Relaxed point defects in Au2ZnO4 (Fddd)

Each is one defect in a periodic cell, named by the atoms that it adds and removes. Nearby atoms may have rearranged, and its site needn't be the most stable one. Unless it was free, the lattice is the bulk crystal's, which may come from another functional.

Zn in place of one Au atom (Au39O80Zn21, charge -1), loosely relaxed in r2SCAN:
140
Lattice="-3.041 10.7457 -5.8605 3.041 10.7457 5.8605 12.1641 -5.3728 -5.8605" pbc="T T T"
Zn 9.882 6.715 -10.228
O 10.259 3.309 -8.774
Au 8.366 4.031 -8.824
O 8.747 6.01 -8.778
O 4.951 7.434 -8.81
O 9.505 10.117 -8.767
Au 9.882 1.339 -8.745
O 6.47 4.749 -8.74
Au 6.849 6.723 -8.718
O 7.223 8.698 -8.725
Zn 5.342 4.024 -7.296
Zn 11.367 4.037 -7.297
Zn 2.276 9.406 -7.319
Zn 8.396 9.392 -7.287
Zn 9.882 6.713 -5.951
O 9.507 -2.06 -5.886
Au 6.857 1.353 -5.899
O 8.748 2.05 -5.854
O 6.47 3.312 -5.862
O 4.175 4.746 -5.879
O 10.247 4.776 -5.936
Au 3.792 6.719 -5.895
O 3.408 8.687 -5.884
O 9.519 8.651 -5.931
O 1.127 10.112 -5.882
O 7.199 10.126 -5.883
O 11.019 11.379 -5.856
Au 6.833 12.098 -5.896
O 11.78 -3.322 -5.806
Au 11.405 -1.348 -5.807
O 11.034 0.623 -5.825
Au 8.389 4.061 -5.809
O 1.896 5.999 -5.82
O 8.003 5.994 -5.756
O 5.68 7.441 -5.815
O 11.762 7.435 -5.758
Au -0.772 9.393 -5.809
Au 5.305 9.412 -5.804
Au 11.377 9.367 -5.81
O -1.142 11.372 -5.807
O 4.937 11.391 -5.814
O 2.649 12.8 -5.811
O 8.732 12.809 -5.826
Au 8.361 14.779 -5.814
Zn 9.875 1.36 -4.408
Zn 0.752 6.715 -4.387
Zn 6.841 6.659 -4.411
Zn 3.796 12.091 -4.375
Zn 9.894 12.073 -4.411
Au 8.37 -1.339 -2.958
O 8.738 0.637 -2.96
O 11.027 2.055 -2.969
Au 5.323 4.03 -2.962
Au 11.407 4.031 -2.985
O -0.385 5.998 -2.953
O 11.778 6.002 -2.976
O 1.901 7.426 -2.954
O 7.989 7.429 -2.976
Au 2.274 9.399 -2.958
Au 8.363 9.399 -2.984
O 8.741 11.377 -2.969
O 11.029 12.804 -2.974
Au -0.766 14.769 -2.958
Au 5.326 14.775 -2.956
O 5.698 16.75 -2.954
O 6.468 -0.629 -2.89
Au 6.841 1.345 -2.878
Au 12.922 1.342 -2.888
O 4.944 2.056 -2.948
O 1.138 3.312 -2.892
O 7.217 3.317 -2.885
O 13.303 3.316 -2.9
O 3.426 4.741 -2.888
O 9.512 4.743 -2.919
O 5.694 6.006 -2.945
Au 3.798 6.715 -2.878
Au 9.883 6.715 -2.943
O 4.174 8.688 -2.89
O 10.256 8.686 -2.914
O 0.38 10.107 -2.87
O 6.466 10.12 -2.897
O 12.55 10.108 -2.888
O 2.651 11.372 -2.947
Au 0.752 12.083 -2.858
Au 6.847 12.091 -2.879
O -1.146 12.793 -2.92
O 4.948 12.804 -2.945
O 1.133 14.055 -2.882
O 7.224 14.066 -2.875
O 3.425 15.485 -2.879
Au 3.8 17.459 -2.879
Zn 2.281 4.024 -1.458
Zn 8.374 4.044 -1.472
Zn 14.439 4.024 -1.465
Zn 5.326 9.403 -1.464
Zn 11.398 9.39 -1.469
Zn 2.263 14.779 -1.441
Au 3.794 1.338 -0.024
O 3.427 3.314 -0.021
O 9.506 3.331 -0.03
O 1.138 4.729 -0.025
O 7.222 4.743 -0.03
O 13.299 4.742 -0.026
O 4.955 6.002 0.041
O 11.028 6.009 0.037
Au 0.768 6.707 -0.039
Au 6.851 6.718 -0.039
Au 12.925 6.714 -0.031
O 2.664 7.415 0.038
O 8.746 7.433 0.037
O 0.402 8.68 -0.032
O 6.475 8.689 -0.032
Au 8.373 9.411 0.043
O 4.194 10.117 -0.025
O 10.266 10.113 -0.034
O 1.922 11.365 0.042
O 7.993 11.379 0.039
Au 3.811 12.086 -0.036
O 5.707 12.806 0.043
O 3.429 14.059 -0.023
O 1.133 15.486 -0.006
Au 0.747 17.447 -0.041
O 2.652 18.171 0.039
O 0.376 19.43 -0.035
Au 5.324 4.028 0.052
Au 2.296 9.394 0.051
Au 5.322 14.776 0.054
Zn 0.76 12.144 1.448
Zn 3.801 6.707 1.474
Zn 9.89 6.723 1.475
Zn 6.85 12.087 1.472
O 2.654 5.996 2.899
O 4.946 7.427 2.904
Au 5.324 9.4 2.894
O 5.701 11.372 2.906
O 1.909 12.794 2.913
Au 2.281 14.771 2.897
O 7.22 8.687 2.966
O 3.43 10.113 2.969
Au 3.803 12.086 2.981
